Relaxed structures: P63/mmc MoTe2(0001) on I41/a BaAu2O4(100)

6 cells of MoTe2(0001) on 1 of BaAu2O4(100), with [1-100] along [010]; the film is strained by +4.6% and −3.3% in the plane and −0.2% along its normal. The learned potential PET-MAD placed the film on the substrate, for up to three pairs of terminations. DFT then relaxed up to 6 Å on each side of the interface, with the rest of the substrate held and the rest of the film rigid, and the same atoms of each slab alone.

The interface (24 Au, 12 Ba, 24 Mo, 48 O and 48 Te atoms), relaxed in r2SCAN+rVV10:
156
Lattice="6.4257 0 0 0 10.2838 0 0 0 60.48" pbc="T T F"
O 4.452 7.685 7.414
Au 6.336 7.292 7.51
O 1.668 10.254 7.538
O 4.469 0.337 8.139
O 1.77 7.362 8.09
Ba 0.026 1.731 8.421
Ba 3.274 5.44 8.901
Au 4.47 8.9 9.031
Au 1.531 9.106 9.073
O 1.466 0.506 10.149
O 4.625 7.196 10.139
O 2.293 3.102 10.367
O 5.466 4.655 10.383
Au 3.233 1.344 10.563
Au 6.412 6.408 10.588
O 0.967 8.143 10.781
O 4.171 9.866 10.763
O 4.982 2.147 11.082
O 1.736 5.592 11.128
Au 1.608 3.85 12.105
Au 4.839 3.859 12.107
Ba 6.383 0.005 12.196
Ba 3.171 7.732 12.221
O 1.493 2.091 13.094
O 4.706 5.622 13.094
O 5.478 8.193 13.639
O 2.265 9.804 13.639
Au 3.213 1.286 13.753
Au 0 6.427 13.753
O 4.16 3.051 13.866
O 0.948 4.662 13.866
O 4.933 0.48 14.412
O 1.72 7.233 14.412
Ba 0 2.571 15.359
Ba 3.213 5.142 15.359
Au 1.606 8.998 15.359
Au 4.819 8.998 15.359
O 1.493 0.48 16.307
O 4.706 7.233 16.307
O 2.265 3.051 16.852
O 5.478 4.662 16.852
Au 3.213 1.286 16.966
Au 0 6.427 16.966
O 0.948 8.193 17.079
O 4.16 9.804 17.079
O 4.933 2.091 17.624
O 1.72 5.622 17.624
Ba 0 0 18.572
Au 1.606 3.856 18.572
Au 4.819 3.856 18.572
Ba 3.213 7.713 18.572
O 1.493 2.091 19.52
O 4.706 5.622 19.52
O 5.478 8.193 20.065
O 2.265 9.804 20.065
Au 3.213 1.286 20.178
Au 0 6.427 20.178
O 4.16 3.051 20.292
O 0.948 4.662 20.292
O 4.933 0.48 20.837
O 1.72 7.233 20.837
Ba 3.242 5.165 21.708
Ba 6.419 2.612 21.753
Au 1.63 8.999 21.786
Au 4.835 9.005 21.789
O 1.519 0.476 22.718
O 4.745 7.278 22.814
O 2.337 3.068 23.026
Au 3.256 1.318 23.304
O 5.434 4.759 23.322
Au 0.038 6.452 23.443
O 4.145 9.796 23.512
O 1.037 8.199 23.557
O 4.959 2.178 24.011
O 1.764 5.624 24.051
Ba 6.32 0.041 24.85
Au 1.682 3.75 24.802
Ba 3.233 7.486 24.949
Au 4.868 3.942 25.08
O 1.398 1.89 25.379
Au 3.043 1.007 26.267
O 4.608 5.52 26.33
O 1.254 4.396 26.607
O 4.431 3.116 26.797
Te 1.073 2.865 28.149
Te 4.337 4.53 28.21
Te 1.061 6.32 28.278
Te 4.314 7.997 28.326
Te 1.1 9.635 28.351
Te 4.301 0.978 28.491
Mo 3.067 2.838 30.011
Mo 0.006 4.485 29.983
Mo 3.2 6.264 30.007
Mo 0.094 1.109 30.125
Mo 6.359 7.979 30.142
Mo 3.13 9.552 30.173
Te 4.289 4.503 31.741
Te 4.283 1.115 31.809
Te 1.094 6.206 31.812
Te 1.071 2.856 31.886
Te 4.269 7.883 31.932
Te 1.045 9.661 31.957
Te 6.38 1.107 35.343
Te 3.167 2.821 35.343
Te 6.38 4.535 35.343
Te 3.167 6.249 35.343
Te 6.38 7.963 35.343
Te 3.167 9.677 35.343
Mo 4.264 1.106 37.134
Mo 1.051 2.82 37.134
Mo 4.264 4.534 37.134
Mo 1.051 6.248 37.134
Mo 4.264 7.962 37.134
Mo 1.051 9.676 37.134
Te 6.38 1.107 38.924
Te 3.167 2.82 38.924
Te 6.38 4.534 38.924
Te 3.167 6.248 38.924
Te 6.38 7.962 38.924
Te 3.167 9.676 38.924
Te 4.272 1.109 42.446
Te 1.059 2.823 42.446
Te 4.272 4.537 42.446
Te 1.059 6.251 42.446
Te 4.272 7.965 42.446
Te 1.059 9.679 42.446
Mo 6.386 1.108 44.237
Mo 3.174 2.822 44.237
Mo 6.386 4.536 44.237
Mo 3.174 6.25 44.237
Mo 6.386 7.964 44.237
Mo 3.174 9.678 44.237
Te 4.272 1.107 46.027
Te 1.059 2.82 46.027
Te 4.272 4.534 46.027
Te 1.059 6.248 46.027
Te 4.272 7.962 46.027
Te 1.059 9.676 46.027
Te 6.311 1.108 49.511
Te 3.098 2.822 49.511
Te 6.311 4.536 49.511
Te 3.098 6.25 49.511
Te 6.311 7.964 49.511
Te 3.098 9.678 49.511
Mo 4.196 1.107 51.299
Mo 0.983 2.821 51.299
Mo 4.196 4.535 51.299
Mo 0.983 6.249 51.299
Mo 4.196 7.963 51.299
Mo 0.983 9.677 51.299
Te 6.312 1.107 53.085
Te 3.099 2.821 53.085
Te 6.312 4.535 53.085
Te 3.099 6.249 53.085
Te 6.312 7.963 53.085
Te 3.099 9.677 53.085

The strained slab of P63/mmc MoTe2(0001) alone (24 Mo and 48 Te atoms), relaxed in r2SCAN+rVV10:
72
Lattice="6.4257 0 0 0 10.2838 0 0 0 38.4" pbc="T T F"
Te 4.085 0.656 6.803
Te 0.872 2.37 6.803
Te 4.085 4.085 6.804
Te 0.872 5.798 6.803
Te 4.085 7.512 6.803
Te 0.872 9.226 6.803
Mo 6.198 0.658 8.589
Mo 2.985 2.372 8.589
Mo 6.198 4.086 8.589
Mo 2.985 5.8 8.589
Mo 6.197 7.514 8.589
Mo 2.985 9.228 8.589
Te 4.086 0.658 10.376
Te 0.873 2.373 10.377
Te 4.086 4.087 10.376
Te 0.872 5.801 10.376
Te 4.085 7.514 10.377
Te 0.872 9.228 10.377
Te 6.114 0.656 13.855
Te 2.901 2.37 13.855
Te 6.114 4.084 13.855
Te 2.901 5.798 13.855
Te 6.114 7.512 13.855
Te 2.901 9.226 13.855
Mo 3.998 0.655 15.646
Mo 0.785 2.369 15.646
Mo 3.998 4.083 15.646
Mo 0.785 5.797 15.646
Mo 3.998 7.511 15.646
Mo 0.785 9.225 15.646
Te 6.113 0.655 17.436
Te 2.9 2.369 17.436
Te 6.113 4.083 17.436
Te 2.9 5.797 17.436
Te 6.113 7.511 17.436
Te 2.9 9.225 17.436
Te 4.005 0.658 20.958
Te 0.792 2.372 20.958
Te 4.005 4.086 20.958
Te 0.792 5.8 20.958
Te 4.005 7.514 20.958
Te 0.792 9.227 20.958
Mo 6.12 0.657 22.749
Mo 2.907 2.371 22.749
Mo 6.12 4.085 22.749
Mo 2.907 5.799 22.749
Mo 6.12 7.513 22.749
Mo 2.907 9.227 22.749
Te 4.006 0.655 24.54
Te 0.793 2.369 24.54
Te 4.006 4.083 24.54
Te 0.793 5.797 24.54
Te 4.006 7.511 24.54
Te 0.793 9.225 24.54
Te 6.045 0.657 28.024
Te 2.832 2.371 28.024
Te 6.045 4.085 28.024
Te 2.832 5.799 28.024
Te 6.045 7.513 28.024
Te 2.832 9.227 28.024
Mo 3.929 0.656 29.811
Mo 0.716 2.37 29.811
Mo 3.929 4.084 29.811
Mo 0.716 5.798 29.811
Mo 3.929 7.512 29.811
Mo 0.716 9.226 29.811
Te 6.045 0.656 31.597
Te 2.833 2.37 31.597
Te 6.045 4.084 31.597
Te 2.833 5.798 31.597
Te 6.045 7.512 31.597
Te 2.833 9.226 31.597

The interface (24 Au, 12 Ba, 24 Mo, 48 O and 48 Te atoms), relaxed in r2SCAN+rVV10:
156
Lattice="6.4257 0 0 0 10.2838 0 0 0 60.48" pbc="T T F"
O 5.466 8.144 7.257
Au 0.123 6.53 7.455
O 0.798 4.708 7.567
O 1.872 7.398 7.824
O 4.958 0.524 8.212
Ba 0.012 2.449 8.731
Ba 3.092 5.227 8.795
Au 1.688 9.019 8.923
Au 4.797 9.006 8.908
O 1.546 0.518 9.788
O 4.62 7.167 9.791
O 2.274 3.069 10.295
O 5.418 4.618 10.289
Au 3.247 1.309 10.448
Au 6.345 6.384 10.444
O 0.832 8.162 10.615
O 4.11 9.798 10.635
O 4.973 2.109 11.077
O 1.681 5.608 11.064
Ba 6.414 0.02 12.035
Au 1.599 3.852 12.026
Au 4.821 3.851 12.036
Ba 3.202 7.702 12.059
O 1.493 2.091 12.99
O 4.706 5.622 12.99
O 5.478 8.193 13.535
O 2.265 9.804 13.535
Au 3.213 1.286 13.649
Au 0 6.427 13.649
O 4.16 3.051 13.762
O 0.948 4.662 13.762
O 4.933 0.48 14.308
O 1.72 7.233 14.308
Ba 0 2.571 15.255
Ba 3.213 5.142 15.255
Au 1.606 8.998 15.255
Au 4.819 8.998 15.255
O 1.493 0.48 16.203
O 4.706 7.233 16.203
O 2.265 3.051 16.748
O 5.478 4.662 16.748
Au 3.213 1.286 16.862
Au 0 6.427 16.862
O 0.948 8.193 16.975
O 4.16 9.804 16.975
O 4.933 2.091 17.52
O 1.72 5.622 17.52
Ba 0 0 18.468
Au 1.606 3.856 18.468
Au 4.819 3.856 18.468
Ba 3.213 7.713 18.468
O 1.493 2.091 19.416
O 4.706 5.622 19.416
O 5.478 8.193 19.961
O 2.265 9.804 19.961
Au 3.213 1.286 20.075
Au 0 6.427 20.075
O 4.16 3.051 20.188
O 0.948 4.662 20.188
O 4.933 0.48 20.733
O 1.72 7.233 20.733
Ba 0.022 2.629 21.701
Ba 3.2 5.133 21.67
Au 1.613 8.992 21.667
Au 4.824 8.998 21.68
O 1.516 0.473 22.596
O 4.696 7.244 22.628
O 2.406 3.025 22.871
Au 3.258 1.294 23.191
O 5.284 4.782 23.432
Au 6.364 6.463 23.426
O 0.987 8.172 23.405
O 4.165 9.769 23.415
O 4.958 2.132 23.901
O 1.591 5.692 24.2
Ba 0.028 0 24.751
Ba 3.211 7.546 24.807
Au 1.539 3.831 24.942
Au 4.764 3.756 25.076
O 1.504 1.925 25.449
O 2.282 9.556 26.023
Au 3.104 1.009 26.331
O 4.495 5.17 26.533
O 4.229 2.693 26.656
Te 0.831 2.407 28.328
Te 4.092 4.154 28.256
Te 0.833 5.873 28.405
Te 4.068 7.593 28.369
Te 0.829 9.214 28.4
Te 4.117 0.589 28.676
Mo 2.884 2.479 30.136
Mo 6.123 4.063 30.103
Mo 3.032 5.847 30.108
Mo 6.333 0.682 30.227
Mo 6.093 7.6 30.226
Mo 2.862 9.124 30.235
Te 4.058 0.693 31.894
Te 4.058 4.117 31.909
Te 0.857 5.801 31.87
Te 0.858 2.455 31.99
Te 4.028 7.493 32.025
Te 0.821 9.226 32.067
Te 6.126 0.664 35.453
Te 2.913 2.378 35.453
Te 6.126 4.092 35.453
Te 2.913 5.806 35.453
Te 6.126 7.52 35.453
Te 2.913 9.234 35.453
Mo 4.01 0.663 37.244
Mo 0.797 2.377 37.244
Mo 4.01 4.091 37.244
Mo 0.797 5.805 37.244
Mo 4.01 7.519 37.244
Mo 0.797 9.233 37.244
Te 6.126 0.663 39.034
Te 2.913 2.377 39.034
Te 6.126 4.091 39.034
Te 2.913 5.805 39.034
Te 6.126 7.519 39.034
Te 2.913 9.233 39.034
Te 4.018 0.665 42.556
Te 0.805 2.38 42.556
Te 4.018 4.093 42.556
Te 0.805 5.807 42.556
Te 4.018 7.521 42.556
Te 0.805 9.235 42.556
Mo 6.133 0.665 44.347
Mo 2.92 2.379 44.347
Mo 6.133 4.093 44.347
Mo 2.92 5.807 44.347
Mo 6.133 7.521 44.347
Mo 2.92 9.235 44.347
Te 4.018 0.663 46.138
Te 0.805 2.377 46.138
Te 4.018 4.091 46.138
Te 0.805 5.805 46.138
Te 4.018 7.519 46.138
Te 0.805 9.233 46.138
Te 6.057 0.665 49.622
Te 2.844 2.379 49.622
Te 6.057 4.093 49.622
Te 2.844 5.807 49.622
Te 6.057 7.521 49.622
Te 2.844 9.235 49.622
Mo 3.942 0.664 51.41
Mo 0.729 2.378 51.41
Mo 3.942 4.092 51.41
Mo 0.729 5.806 51.41
Mo 3.942 7.52 51.41
Mo 0.729 9.234 51.41
Te 6.058 0.664 53.195
Te 2.845 2.378 53.195
Te 6.058 4.092 53.195
Te 2.845 5.806 53.195
Te 6.058 7.519 53.195
Te 2.845 9.233 53.195

The interface (24 Au, 12 Ba, 24 Mo, 48 O and 48 Te atoms), relaxed in r2SCAN+rVV10:
156
Lattice="6.4257 0 0 0 10.2838 0 0 0 60.48" pbc="T T F"
O 5.114 4.581 7.185
O 4.985 7.462 7.245
Au 6.399 6.024 7.343
O 1.276 4.585 7.385
O 1.468 7.353 7.59
Ba 0.039 2.797 8.547
Ba 3.25 5.447 8.536
Au 4.605 8.67 8.72
Au 1.486 8.953 8.704
O 1.506 0.543 9.488
O 4.76 7.201 10.081
Au 3.197 1.329 10.239
O 2.24 3.084 10.206
O 5.594 4.653 10.315
O 4.191 9.871 10.313
Au 0.085 6.41 10.494
O 0.965 8.213 10.555
O 4.912 2.128 10.946
O 1.821 5.617 11.046
Ba 6.399 0.077 11.87
Au 1.644 3.854 11.961
Au 4.827 3.856 11.965
Ba 3.196 7.759 12.048
O 1.493 2.091 12.918
O 4.706 5.622 12.918
O 5.478 8.193 13.463
O 2.265 9.804 13.463
Au 3.213 1.286 13.577
Au 0 6.427 13.577
O 4.16 3.051 13.691
O 0.948 4.662 13.691
O 4.933 0.48 14.236
O 1.72 7.233 14.236
Ba 0 2.571 15.183
Ba 3.213 5.142 15.183
Au 1.606 8.998 15.183
Au 4.819 8.998 15.183
O 1.493 0.48 16.131
O 4.706 7.233 16.131
O 2.265 3.051 16.676
O 5.478 4.662 16.676
Au 3.213 1.286 16.79
Au 0 6.427 16.79
O 0.948 8.193 16.903
O 4.16 9.804 16.903
O 4.933 2.091 17.449
O 1.72 5.622 17.449
Ba 0 0 18.396
Au 1.606 3.856 18.396
Au 4.819 3.856 18.396
Ba 3.213 7.713 18.396
O 1.493 2.091 19.344
O 4.706 5.622 19.344
O 5.478 8.193 19.889
O 2.265 9.804 19.889
Au 3.213 1.286 20.003
Au 0 6.427 20.003
O 4.16 3.051 20.116
O 0.948 4.662 20.116
O 4.933 0.48 20.661
O 1.72 7.233 20.661
Ba 0.045 2.631 21.53
Ba 3.247 5.157 21.648
Au 1.566 9.006 21.6
Au 4.807 8.991 21.612
O 1.389 0.481 22.523
O 4.694 7.266 22.64
O 2.338 3.05 22.917
Au 3.154 1.26 23.06
O 5.464 4.763 23.271
Au 6.417 6.495 23.336
O 4.055 9.756 23.305
O 4.888 2.046 23.436
O 0.94 8.259 23.369
O 1.697 5.716 24.04
Ba 6.372 0.207 24.786
Au 1.663 3.872 24.842
Ba 3.09 7.816 24.822
Au 5.262 3.563 24.859
O 1.707 2.096 25.716
Au 3.254 0.91 26.135
O 4.911 2.127 26.204
O 1.932 9.717 26.281
O 4.554 9.788 26.922
Te 0.894 8.276 28.443
Te 0.841 1.499 28.474
Te 4.064 3.24 28.49
Te 4.094 6.566 28.493
Te 0.863 4.889 28.634
Te 4.202 9.978 28.849
Mo 2.895 1.609 30.287
Mo 6.11 3.087 30.335
Mo 6.13 6.688 30.346
Mo 2.891 8.154 30.307
Mo 0.021 10.011 30.323
Mo 3.057 4.905 30.367
Te 4.114 10.031 31.936
Te 0.846 4.88 32.048
Te 0.895 1.484 32.161
Te 4.061 3.167 32.161
Te 4.081 6.607 32.174
Te 0.897 8.282 32.18
Te 2.96 1.429 35.606
Te 6.173 3.143 35.606
Te 2.96 4.856 35.606
Te 6.173 6.57 35.606
Te 2.96 8.284 35.606
Te 6.173 9.998 35.606
Mo 0.844 1.427 37.397
Mo 4.056 3.141 37.397
Mo 0.844 4.855 37.397
Mo 4.056 6.569 37.397
Mo 0.844 8.283 37.397
Mo 4.056 9.997 37.397
Te 2.959 1.428 39.187
Te 6.172 3.142 39.187
Te 2.959 4.856 39.187
Te 6.172 6.569 39.187
Te 2.959 8.284 39.187
Te 6.172 9.997 39.187
Te 0.851 1.43 42.709
Te 4.064 3.144 42.709
Te 0.851 4.858 42.709
Te 4.064 6.572 42.709
Te 0.851 8.286 42.709
Te 4.064 10 42.709
Mo 2.966 1.429 44.5
Mo 6.179 3.143 44.5
Mo 2.966 4.857 44.5
Mo 6.179 6.571 44.5
Mo 2.966 8.285 44.5
Mo 6.179 9.999 44.5
Te 0.851 1.428 46.29
Te 4.064 3.142 46.29
Te 0.851 4.856 46.29
Te 4.064 6.569 46.29
Te 0.851 8.284 46.29
Te 4.064 9.997 46.29
Te 2.891 1.429 49.775
Te 6.104 3.143 49.775
Te 2.891 4.857 49.775
Te 6.104 6.571 49.775
Te 2.891 8.285 49.775
Te 6.104 9.999 49.775
Mo 0.775 1.428 51.562
Mo 3.988 3.142 51.562
Mo 0.775 4.856 51.562
Mo 3.988 6.57 51.562
Mo 0.775 8.284 51.562
Mo 3.988 9.998 51.562
Te 2.891 1.428 53.348
Te 6.104 3.142 53.348
Te 2.891 4.856 53.348
Te 6.104 6.57 53.348
Te 2.891 8.284 53.348
Te 6.104 9.998 53.348
